Relaxed surfaces of Si21P3Zn3Hg (P-31m)

Miller indices refer to the conventional cell with roughly a = 6.7 Å, c = 30.2 Å. A slab's termination, or an adsorbate's site, needn't be the most stable one. Unless it was free, the lattice is the bulk crystal's, which may come from another functional.

A (21-34) slab (10 Hg, 30 P, 210 Si and 30 Zn atoms), relaxed in r2SCAN+rVV10 with the first 106 atoms held:
280
Lattice="17.7967 0 0 -7.6272 31.415 0 0 0 24.5803" pbc="T T F"
Si 10.17 5.217 10.294
Zn 11.441 17.792 10.444
P 5.508 18.007 10.383
Si 9.321 20.393 10.45
Si 0.847 30.961 10.421
Si 12.288 2.012 10.465
Hg 7.627 14.884 10.529
Si 5.932 9.376 10.61
Zn 3.814 12.046 10.593
Si 2.966 27.756 10.592
Si 6.78 30.223 10.637
P 9.747 11.763 10.677
Si 8.051 6.162 10.783
Si 11.864 8.627 10.828
Si 5.085 24.552 10.764
Si 8.898 27.018 10.808
Si 7.203 21.348 10.935
Si 10.17 2.957 10.954
Si 13.983 5.423 10.999
Si 11.017 23.813 10.98
P 9.323 18.212 11.086
Si 4.661 31.167 11.126
Si 16.102 2.218 11.17
Zn -2.542 17.928 11.169
Si -4.66 20.599 11.155
Si 9.745 9.582 11.312
Zn 7.627 12.252 11.298
Si 6.78 27.962 11.297
Si -7.203 30.428 11.341
P 13.558 11.968 11.381
Si 11.865 6.367 11.487
Si -2.118 8.833 11.532
Si 8.898 24.758 11.468
Si -5.085 27.224 11.513
Si 11.017 21.553 11.639
Si 13.983 3.163 11.659
Si 0 5.628 11.703
Si -2.966 24.019 11.684
P 13.135 18.418 11.79
Si 8.475 31.373 11.83
Si 2.119 2.424 11.874
Hg -2.542 15.296 11.938
Zn 1.271 18.134 11.874
Si -0.847 20.804 11.857
Si 13.56 9.788 12.017
Zn 11.441 12.388 12.023
Si 10.593 28.168 12.001
Si -3.39 30.634 12.046
P -0.424 12.174 12.084
Si 15.678 6.573 12.192
Si 1.694 9.038 12.236
Si -5.085 24.963 12.173
Si -1.271 27.43 12.217
Si -2.966 21.759 12.344
Si 0 3.368 12.363
Si 3.814 5.834 12.408
Si 0.848 24.225 12.389
Si 2.119 0.164 12.535
P -0.848 18.624 12.496
Si 5.932 2.63 12.579
Hg 1.271 15.502 12.642
Zn 5.085 18.41 12.558
Si 2.965 21.01 12.563
Si -0.424 9.994 12.723
Zn -2.542 12.664 12.707
Si -3.39 28.374 12.706
P 3.391 12.38 12.79
Si 0.424 30.84 12.75
Si 1.695 6.779 12.896
Si 5.508 9.244 12.941
Si -1.271 25.169 12.877
Si 2.542 27.635 12.922
Si 0.847 21.965 13.049
Si 3.814 3.574 13.068
Si 7.627 6.04 13.112
Si 4.661 24.43 13.093
Si 5.932 0.369 13.239
P 2.967 18.829 13.199
Si 9.746 2.835 13.283
Zn 8.898 18.545 13.283
Si 6.781 21.216 13.268
Si 3.389 10.199 13.426
Zn 1.271 12.869 13.411
Si 0.424 28.579 13.41
P 7.202 12.586 13.494
Si 4.237 31.046 13.455
Si 5.509 6.985 13.601
Si 9.323 9.45 13.645
Si 2.542 25.375 13.582
Si 6.356 27.841 13.626
Si 7.627 3.78 13.772
Si 11.441 6.246 13.817
Si 4.661 22.171 13.752
Si 8.475 24.636 13.798
Si 9.746 0.575 13.944
P 6.779 19.035 13.903
Si 13.559 3.041 13.988
Zn 12.712 18.751 13.987
Si 10.594 21.421 13.971
Si 7.204 10.405 14.131
Zn 5.085 13.005 14.136
Hg 8.898 15.913 14.051
Si 4.237 28.785 14.115
P 11.017 12.791 14.198
Si 8.051 31.251 14.159
Si 6.356 25.581 14.286
P 8.534 10.167 6.845
Si 9.974 22.619 7.201
Si 4.789 8.601 7.26
Si 3.675 24.952 7.297
Si 9.855 2.285 7.448
Zn 2.373 9.115 7.44
P 8.038 19.286 7.435
Si 9.302 29.188 7.474
P 12.232 10.58 7.583
Si 3.183 29.265 7.568
Si 6.344 6.925 7.741
Zn 6.431 10.398 7.743
Si 16.656 4.486 7.839
Si 5.5 26.331 7.838
Si 5.366 28.643 7.779
Si 8.374 8.197 7.86
Si 6.663 20.948 7.906
Si -4.163 22.97 7.929
Si 7.59 25.379 7.867
Si 2.594 26.946 7.854
Si 10.549 4.665 7.951
Si 10.393 6.971 8.004
Si 7.853 23.087 7.97
Si 12.384 1.973 8.098
P 11.43 17.228 8.103
Si 11.832 19.373 8.07
Si 9.82 20.502 8.141
Si 14.495 0.913 8.173
Si 12.773 4.223 8.232
P -1.7 11.106 8.336
Hg 10.39 14.022 8.309
Si 7.233 30.022 8.288
Zn 10.083 11.048 8.384
Si -2.487 26.356 8.365
Si 12.203 8.572 8.505
Zn 13.516 16.516 8.496
Si 9.269 26.98 8.472
Si 14.378 7.679 8.555
Si -2.169 19.793 8.6
Si 11.524 23.71 8.622
Si 11.371 26.015 8.554
Si 4.715 1.665 8.703
Si 14.683 5.406 8.665
Si 0.515 7.99 8.663
Si 1.8 20.108 8.698
Si 0.672 1.245 8.784
Si 16.377 2.311 8.821
P -2.293 17.565 8.829
Si -4.243 20.784 8.807
Zn -0.14 17.202 8.881
Si -6.964 30.334 8.94
Zn 13.906 11.238 9.049
Si -4.795 29.533 9.046
Si -1.587 9.047 9.129
P 2.186 11.191 9.061
Si -4.53 27.232 9.17
Si 0.319 5.701 9.307
Si -2.664 24.178 9.314
Si 2.402 4.714 9.375
Hg 13.614 14.067 9.377
Si -0.576 23.178 9.364
Si 3.372 23.648 9.429
Si 2.602 2.406 9.516
Si 6.338 5.157 9.496
Si 4.208 8.196 9.535
Zn 3.769 16.921 9.469
Zn 7.657 18.094 9.469
Si -0.303 20.872 9.511
Si 1.098 26.666 9.543
Si 8.593 1.846 9.606
Hg 4.571 14.454 9.636
P 1.787 17.93 9.587
Si -1.014 29.813 9.63
Si -3.024 30.939 9.68
P 5.974 11.529 9.805
Zn 0 11.624 9.793
Si 5.38 20.276 9.784
Si -1.054 27.514 9.863
Si 2.949 29.977 9.88
Si 2.082 9.16 10.009
Si 6.372 2.771 10.067
Si 4.227 5.941 10.127
Si 3.287 21.296 10.132
Si 1.249 24.408 10.09
Si 8.038 8.404 10.194
Si 5.1 26.826 10.155
Si 7.216 23.644 10.289
Si 9.31 7.154 14.292
Si 11.426 3.972 14.426
Si 13.238 9.502 14.448
Si 8.488 22.394 14.386
Si 15.277 6.39 14.491
Si -5.498 24.857 14.454
Si 10.153 28.026 14.514
Si -3.353 21.637 14.572
Si 13.577 0.821 14.7
Si -0.217 3.284 14.717
Si 11.146 10.521 14.797
Zn -1.271 19.174 14.788
P 10.552 19.269 14.776
Si 17.539 0.985 14.95
Hg 11.954 16.344 14.945
Si -5.874 31.274 14.9
Si 15.428 4.132 15.037
P -3.058 12.868 14.993
Si -5.479 22.602 15.045
Si 7.933 28.952 14.974
Si -0.968 9.925 15.07
Zn 8.868 12.704 15.111
Zn 12.756 13.877 15.112
Si 10.188 25.64 15.085
Si -3.873 28.392 15.064
Si 13.153 7.149 15.151
Si -0.695 7.62 15.216
Hg 2.911 16.73 15.203
Si -3.673 26.084 15.205
Si 1.392 6.62 15.267
Si -1.591 25.097 15.273
Si 3.259 3.566 15.41
Si 3.523 1.264 15.534
P -3.457 19.607 15.519
Zn 2.62 19.56 15.531
Si 0.316 21.751 15.451
Si 5.693 0.464 15.64
Zn -1.131 13.596 15.699
Si 2.971 10.013 15.773
P 1.021 13.233 15.752
Si 0.149 28.487 15.759
Si -1.943 29.553 15.797
Si 14.726 10.69 15.882
Si -1.786 22.808 15.917
Si 1.842 25.392 15.915
Si -5.986 29.133 15.877
Si 5.154 4.783 16.026
Si 5.002 7.087 15.958
Si 0.897 11.005 15.98
Si 2.147 23.119 16.025
Si 7.257 3.817 16.108
Zn 3.01 14.282 16.085
Si 4.323 22.226 16.075
Si 1.216 4.441 16.216
P 0.429 19.691 16.244
Zn 6.443 19.75 16.196
Si 9.293 0.775 16.293
Hg 6.135 16.776 16.271
Si 3.752 26.575 16.349
Si 6.706 10.296 16.44
Si 2.031 29.885 16.407
Si 4.694 11.425 16.511
P 5.096 13.569 16.478
Si 4.142 28.825 16.483
Si 8.673 7.711 16.611
Si 6.133 23.826 16.576
Si 5.977 26.133 16.629
Si 13.931 3.852 16.727
Si 11.026 4.467 16.743
Si 8.935 5.418 16.714
Si 2.892 7.828 16.651
Si 9.862 9.85 16.674
Si 8.151 22.601 16.72
Si -0.13 26.312 16.741
Si 11.159 2.155 16.801
Zn 10.094 20.4 16.837
Si 10.182 23.873 16.839
Si 13.342 1.532 17.013
P 4.293 20.217 16.997
Si 7.224 1.61 17.106
P 8.488 11.511 17.145
Zn -3.644 21.683 17.141
Si 6.67 28.512 17.133
Si 12.851 5.845 17.283
Si 11.736 22.196 17.32
Si 6.552 8.179 17.38
P 7.991 20.631 17.736

A (21-34) slab (10 Hg, 30 P, 210 Si and 30 Zn atoms), relaxed in r2SCAN+rVV10 with the first 106 atoms held:
280
Lattice="17.7967 0 0 -7.6272 31.415 0 0 0 24.5803" pbc="T T F"
Si 10.17 5.217 10.294
Zn 11.441 17.792 10.444
P 5.508 18.007 10.383
Si 9.321 20.393 10.45
Si 0.847 30.961 10.421
Si 12.288 2.012 10.465
Hg 7.627 14.884 10.529
Si 5.932 9.376 10.61
Zn 3.814 12.046 10.593
Si 2.966 27.756 10.592
Si 6.78 30.223 10.637
P 9.747 11.763 10.677
Si 8.051 6.162 10.783
Si 11.864 8.627 10.828
Si 5.085 24.552 10.764
Si 8.898 27.018 10.808
Si 7.203 21.348 10.935
Si 10.17 2.957 10.954
Si 13.983 5.423 10.999
Si 11.017 23.813 10.98
P 9.323 18.212 11.086
Si 4.661 31.167 11.126
Si 16.102 2.218 11.17
Zn -2.542 17.928 11.169
Si -4.66 20.599 11.155
Si 9.745 9.582 11.312
Zn 7.627 12.252 11.298
Si 6.78 27.962 11.297
Si -7.203 30.428 11.341
P 13.558 11.968 11.381
Si 11.865 6.367 11.487
Si -2.118 8.833 11.532
Si 8.898 24.758 11.468
Si -5.085 27.224 11.513
Si 11.017 21.553 11.639
Si 13.983 3.163 11.659
Si 0 5.628 11.703
Si -2.966 24.019 11.684
P 13.135 18.418 11.79
Si 8.475 31.373 11.83
Si 2.119 2.424 11.874
Hg -2.542 15.296 11.938
Zn 1.271 18.134 11.874
Si -0.847 20.804 11.857
Si 13.56 9.788 12.017
Zn 11.441 12.388 12.023
Si 10.593 28.168 12.001
Si -3.39 30.634 12.046
P -0.424 12.174 12.084
Si 15.678 6.573 12.192
Si 1.694 9.038 12.236
Si -5.085 24.963 12.173
Si -1.271 27.43 12.217
Si -2.966 21.759 12.344
Si 0 3.368 12.363
Si 3.814 5.834 12.408
Si 0.848 24.225 12.389
Si 2.119 0.164 12.535
P -0.848 18.624 12.496
Si 5.932 2.63 12.579
Hg 1.271 15.502 12.642
Zn 5.085 18.41 12.558
Si 2.965 21.01 12.563
Si -0.424 9.994 12.723
Zn -2.542 12.664 12.707
Si -3.39 28.374 12.706
P 3.391 12.38 12.79
Si 0.424 30.84 12.75
Si 1.695 6.779 12.896
Si 5.508 9.244 12.941
Si -1.271 25.169 12.877
Si 2.542 27.635 12.922
Si 0.847 21.965 13.049
Si 3.814 3.574 13.068
Si 7.627 6.04 13.112
Si 4.661 24.43 13.093
Si 5.932 0.369 13.239
P 2.967 18.829 13.199
Si 9.746 2.835 13.283
Zn 8.898 18.545 13.283
Si 6.781 21.216 13.268
Si 3.389 10.199 13.426
Zn 1.271 12.869 13.411
Si 0.424 28.579 13.41
P 7.202 12.586 13.494
Si 4.237 31.046 13.455
Si 5.509 6.985 13.601
Si 9.323 9.45 13.645
Si 2.542 25.375 13.582
Si 6.356 27.841 13.626
Si 7.627 3.78 13.772
Si 11.441 6.246 13.817
Si 4.661 22.171 13.752
Si 8.475 24.636 13.798
Si 9.746 0.575 13.944
P 6.779 19.035 13.903
Si 13.559 3.041 13.988
Zn 12.712 18.751 13.987
Si 10.594 21.421 13.971
Si 7.204 10.405 14.131
Zn 5.085 13.005 14.136
Hg 8.898 15.913 14.051
Si 4.237 28.785 14.115
P 11.017 12.791 14.198
Si 8.051 31.251 14.159
Si 6.356 25.581 14.286
P 8.54 10.16 6.841
Si 9.997 22.549 7.236
Si 4.797 8.593 7.27
Si 3.652 24.919 7.304
Zn 2.377 9.108 7.443
P 8.053 19.215 7.429
Si 9.854 2.275 7.455
Si 9.289 29.118 7.474
P 12.234 10.561 7.584
Si 3.21 29.244 7.554
Si 6.354 6.91 7.728
Zn 6.436 10.392 7.74
Si 16.661 4.462 7.842
Si 6.602 20.859 7.787
Si 7.827 22.953 7.807
Si 5.379 28.561 7.809
Si 8.378 8.189 7.858
Si -4.156 22.951 7.911
Si 5.498 26.247 7.853
Si 2.6 26.932 7.852
Si 10.556 4.648 7.955
Si 10.397 6.959 8
Si 12.385 1.943 8.098
P 11.454 17.176 8.117
Si 11.849 19.324 8.079
Si 9.827 20.426 8.14
Si 7.551 25.206 8.092
Si 14.495 0.866 8.17
Si 12.784 4.195 8.206
P -1.698 11.093 8.33
Hg 10.444 13.982 8.266
Si 7.234 29.973 8.288
Zn 10.084 11.043 8.385
Si -2.489 26.343 8.369
Si 14.378 7.659 8.544
Si 12.204 8.552 8.502
Zn 13.543 16.476 8.498
Si 9.25 26.902 8.491
Si -2.169 19.784 8.624
Si 11.539 23.691 8.618
Si 11.37 25.991 8.551
Si 4.715 1.65 8.698
Si 14.688 5.386 8.665
Si 0.513 7.979 8.658
Si 1.805 20.093 8.716
Si 0.663 1.206 8.814
Si 16.373 2.28 8.821
P -2.282 17.56 8.824
Si -4.245 20.77 8.806
Zn -0.132 17.196 8.889
Si -6.971 30.289 8.935
Zn 13.907 11.221 9.046
Si -4.791 29.516 9.032
Si -1.593 9.034 9.132
P 2.185 11.185 9.062
Si -4.534 27.215 9.165
Si 0.32 5.688 9.308
Si -2.668 24.162 9.312
Si 2.404 4.7 9.364
Hg 13.699 14.035 9.361
Si -0.576 23.172 9.354
Si 3.368 23.635 9.44
Si 2.601 2.389 9.514
Si 6.341 5.153 9.493
Si 4.202 8.189 9.541
Zn 3.782 16.908 9.468
Zn 7.659 18.067 9.474
Si -0.296 20.868 9.511
Si 1.102 26.658 9.543
Si 8.59 1.845 9.609
Hg 4.584 14.442 9.617
P 1.797 17.915 9.593
Si -1.009 29.807 9.621
Si -3.027 30.925 9.682
P 5.975 11.527 9.8
Zn -0.002 11.618 9.791
Si 5.405 20.275 9.768
Si -1.05 27.507 9.859
Si 2.951 29.972 9.87
Si 2.077 9.153 10.009
Si 6.366 2.765 10.069
Si 4.226 5.931 10.123
Si 3.305 21.283 10.132
Si 1.245 24.401 10.092
Si 8.038 8.403 10.189
Si 7.217 23.686 10.249
Si 5.091 26.831 10.152
Si 9.309 7.112 14.331
Si 11.435 3.967 14.428
Si 13.221 9.514 14.449
Si 8.487 22.395 14.391
Si 15.28 6.397 14.489
Si -5.497 24.867 14.458
Si 10.16 28.033 14.511
Si -3.348 21.644 14.571
Si 13.575 0.826 14.71
Si -0.221 3.29 14.721
Si 11.121 10.522 14.813
Zn -1.269 19.18 14.789
P 10.55 19.271 14.78
Si -5.871 31.288 14.899
Si 17.534 0.991 14.959
Si 15.423 4.139 15.037
P -3.069 12.883 14.987
Hg 11.942 16.356 14.963
Si -5.474 22.609 15.039
Si 7.936 28.953 14.971
Si 13.158 7.162 15.141
Si -0.975 9.929 15.069
Zn 8.867 12.73 15.106
Zn 12.744 13.89 15.112
Si 10.185 25.645 15.088
Si -3.872 28.409 15.067
Si -0.695 7.625 15.226
Hg 2.826 16.763 15.219
Si -3.675 26.098 15.217
Si 1.396 6.635 15.268
Si -1.591 25.11 15.273
Si 3.262 3.583 15.415
Si 0.321 21.764 15.448
Si 3.52 1.282 15.548
P -3.457 19.613 15.519
Zn 2.618 19.577 15.534
Si 5.7 0.508 15.645
Zn -1.139 13.602 15.691
Si 2.974 10.028 15.775
P 1.011 13.238 15.756
Si 0.153 28.518 15.76
Si -1.935 29.592 15.766
Si 14.721 10.704 15.864
Si -1.784 22.819 15.922
Si 1.838 25.411 15.915
Si -5.986 29.148 15.883
Si 5.156 4.807 16.03
Si 4.987 7.107 15.962
Si 0.897 11.014 15.956
Si 2.148 23.139 16.036
Si 7.275 3.895 16.089
Zn 2.982 14.322 16.082
Si 4.321 22.245 16.079
Si 1.217 4.455 16.211
Zn 6.441 19.755 16.195
Si 9.292 0.825 16.292
Hg 6.081 16.816 16.315
P 0.426 19.705 16.25
Si 6.698 10.371 16.44
Si 3.741 26.602 16.374
Si 2.03 29.932 16.41
Si 8.974 5.591 16.488
Si 4.676 11.474 16.501
P 5.071 13.621 16.463
Si 4.14 28.854 16.482
Si 6.129 23.839 16.58
Si 5.969 26.149 16.625
Si 13.926 3.866 16.729
Si 11.027 4.55 16.727
Si 2.884 7.847 16.669
Si 8.148 22.609 16.723
Si -0.135 26.336 16.738
Si 11.146 2.237 16.772
Si 8.699 7.845 16.774
Si 9.923 9.938 16.794
Zn 10.09 20.406 16.841
Si 10.171 23.888 16.853
Si 13.316 1.554 17.027
P 4.292 20.236 16.996
Si 7.236 1.679 17.106
Zn -3.648 21.69 17.138
Si 6.671 28.523 17.126
P 8.472 11.583 17.151
Si 12.873 5.879 17.276
Si 6.529 8.249 17.344
Si 11.729 22.204 17.31
P 7.986 20.638 17.739

A (20-23) slab (8 Hg, 24 P, 168 Si and 24 Zn atoms), relaxed in r2SCAN+rVV10 with the first 84 atoms held:
224
Lattice="6.7265 0 0 3.3633 62.7914 0 0 0 25.1547" pbc="T T F"
Si 6.727 22.251 10.479
Si 8.969 50.376 10.542
Zn 3.363 15.564 10.563
P 1.122 15.779 10.625
Hg 3.363 43.986 10.712
P 2.243 9.402 10.798
Si 3.363 2.93 10.945
Zn 6.727 9.686 10.882
Si 4.485 37.596 10.882
Si 5.605 31.055 11.009
Si 6.727 24.512 11.134
Si 2.243 38.346 11.1
Si 7.848 59.179 11.071
Si 1.121 3.669 11.16
Si 3.363 31.794 11.223
Si 8.969 52.637 11.197
Si 1.12 17.961 11.258
Si 4.484 25.252 11.349
Si 5.605 59.918 11.286
Si 6.727 53.376 11.412
Si 5.605 18.71 11.475
Zn 3.363 46.62 11.476
Hg 6.727 12.32 11.645
P 7.847 46.904 11.559
P 2.241 40.528 11.732
Si 1.121 5.93 11.815
Zn 6.727 40.742 11.794
Si 3.363 34.055 11.878
Si 5.605 62.18 11.941
Si 5.605 6.68 12.031
Si 4.484 27.513 12.004
Si 5.605 20.971 12.13
Si 7.848 34.795 12.092
Si 6.727 55.638 12.067
Si 6.727 0.128 12.155
Si 2.242 28.252 12.218
Si 7.848 49.086 12.189
Si 3.363 21.711 12.344
Si 4.484 56.377 12.281
Zn 6.727 14.954 12.408
Si 5.606 49.835 12.408
P 4.484 15.238 12.49
P 5.606 8.861 12.665
Zn 3.363 9.146 12.747
Si 7.847 37.056 12.747
Si 6.727 2.389 12.81
Si 2.242 30.514 12.874
Si 4.484 58.639 12.937
Si 4.484 3.129 13.025
Si 3.363 23.972 13
Si 5.605 37.805 12.966
Si 4.485 17.42 13.124
Si 6.727 31.253 13.088
Si 5.605 52.097 13.062
Si 7.848 24.711 13.214
Si 8.969 59.378 13.151
Si 2.242 18.17 13.339
Si 3.363 52.836 13.277
Zn 6.727 46.149 13.361
P 4.485 46.364 13.423
Hg 3.363 11.78 13.51
P 5.606 39.987 13.596
Si 4.485 5.39 13.68
Si 6.727 33.515 13.743
Zn 3.363 40.271 13.679
Si 8.969 61.64 13.806
Si 2.243 6.139 13.897
Si 7.848 26.973 13.869
Si 3.363 55.098 13.932
Si 2.242 20.431 13.995
Si 4.484 34.254 13.957
Si 6.727 62.379 14.02
Si 5.605 27.712 14.083
Si 4.483 48.546 14.055
Si 7.848 55.837 14.146
Si 6.727 21.17 14.209
Zn 3.363 14.414 14.273
Si 8.968 49.295 14.272
P 1.121 14.697 14.356
Hg 3.363 42.905 14.442
P 2.241 8.321 14.529
Zn 6.727 8.536 14.591
Si 4.484 36.515 14.613
Si 3.363 1.849 14.676
P 2.406 8.323 6.746
Hg 1.839 15.496 7.105
Si 4.458 37.403 7.138
Zn 0.61 9.522 7.289
Si 3.244 2.935 7.376
Si 5.449 31.158 7.445
P 2.703 41.019 7.425
P 7.81 48.626 7.424
Si 6.563 24.966 7.525
Si 7.7 59.564 7.459
Si 2.712 38.822 7.719
Si 1.566 4.408 7.941
Si 8.574 52.932 7.926
Si 3.841 32.735 8.007
Si 6.058 61.123 8.047
Si 1.351 6.796 8.073
Si 7.453 18.671 8.108
Si 5.795 20.177 8.132
Si 4.914 26.525 8.097
Si 3.588 35.196 8.126
Si 6.986 54.569 8.144
Si 6.598 1.083 8.21
Zn 3.092 48.11 8.193
Si 2.216 0.766 8.325
Si 5.714 22.596 8.346
Si 2.13 29.292 8.298
Zn 7.384 41.095 8.306
Si 6.879 57.035 8.268
Si 4.464 28.947 8.364
Si 5.41 51.027 8.509
Si 5.865 7.478 8.614
P 4.337 16.434 8.588
Si 7.713 50.603 8.555
Zn 3.285 9.384 8.668
Zn 6.629 16.405 8.7
P 5.631 9.701 8.754
Si 8.129 35.628 8.76
Si 4.739 57.547 8.972
Si 6.664 3.255 9.114
Si 3.598 23.026 9.078
Si 2.205 31.493 9.147
Si 7.805 37.876 9.06
Si 5.53 38.526 9.057
Si 4.431 4.012 9.196
Si 4.423 59.836 9.179
Si 3.264 25.293 9.255
Si 6.664 32.158 9.261
Si 4.492 18.538 9.362
Zn 6.968 47.621 9.409
Si 5.521 53.209 9.371
Si 8.863 60.434 9.376
Si 7.71 25.829 9.458
Si 3.293 53.899 9.515
Si 2.301 19.314 9.648
P 5.642 40.744 9.662
Zn 3.335 41.159 9.735
P 4.635 47.521 9.705
Si 4.426 6.27 9.954
Si 6.656 34.397 10.018
Si 8.991 62.716 10.039
Si 7.85 28.111 10.101
Si 2.245 7.192 10.249
Si 3.3 56.163 10.186
Si 2.237 21.555 10.271
Si 4.497 35.329 10.303
Si 4.527 49.743 10.302
Si 3.401 0.655 10.356
Si 5.62 28.798 10.413
Si 7.819 56.944 10.449
Hg 6.713 43.737 11.018
Hg 6.74 43.154 14.136
Si 5.634 29.948 14.705
Si 7.833 58.093 14.741
Si 6.689 23.445 14.799
Si 1.126 2.544 14.884
Si 1.118 16.908 14.905
Si 2.2 37.148 14.853
Si 8.956 51.562 14.852
Si 3.427 30.728 14.969
Si 4.462 24.175 15.115
Si 6.797 52.494 15.136
Si 5.603 58.78 15.054
Si 5.663 17.83 15.2
P 8.818 39.37 15.45
Zn 3.391 45.732 15.42
Si 1.062 4.786 15.507
P 7.811 46.147 15.493
Si 3.434 32.992 15.64
Zn 6.485 39.27 15.746
Si 5.744 61.062 15.697
Si 5.598 5.562 15.793
Si 4.59 26.457 15.778
Si 7.932 33.682 15.784
Si 6.789 54.733 15.894
Si 3.463 61.598 15.9
Si 5.659 20.087 15.959
Si 3.425 20.845 16.041
Si 2.304 27.055 15.976
Si 4.522 55.398 16.008
Si 6.492 1.074 16.077
Si 7.923 48.365 16.098
Si 5.648 49.015 16.095
Si 1.987 29.345 16.182
P 4.459 14.399 16.4
Si 5.324 51.263 16.395
Zn 3.461 7.695 16.454
Zn 6.805 14.716 16.487
Si 4.225 16.622 16.541
P 5.753 7.666 16.566
Si 8.043 35.864 16.646
Si 5.74 36.288 16.6
Si 4.376 1.504 16.809
Si 7.874 23.334 16.83
Zn 6.069 45.796 16.849
Si 8.99 57.944 16.791
Si 3.492 23.017 16.944
Si 6.575 29.856 16.886
Si 4.597 57.599 16.857
Si 4.294 3.923 17.023
Si 2.637 5.429 17.047
Si 6.467 32.322 17.011
Zn 3.635 38.781 16.962
Si 3.138 51.695 17.029
Si 2.013 17.304 17.081
Si 7.396 25.768 17.108
Si 9.612 54.156 17.148
Si 8.539 60.366 17.058
Si 1.798 19.692 17.214
Si 4.879 33.959 17.229
Si 4.015 48.069 17.436
Si 6.89 61.925 17.63
Si 5.753 27.327 17.696
P 5.643 38.265 17.73
P 4.024 45.872 17.729
Si 8.004 55.733 17.71
Si 6.846 21.165 17.778
Zn 2.753 14.578 17.866
Hg 1.524 8.604 18.05
Si 8.995 49.488 18.017
P 0.958 15.777 18.409
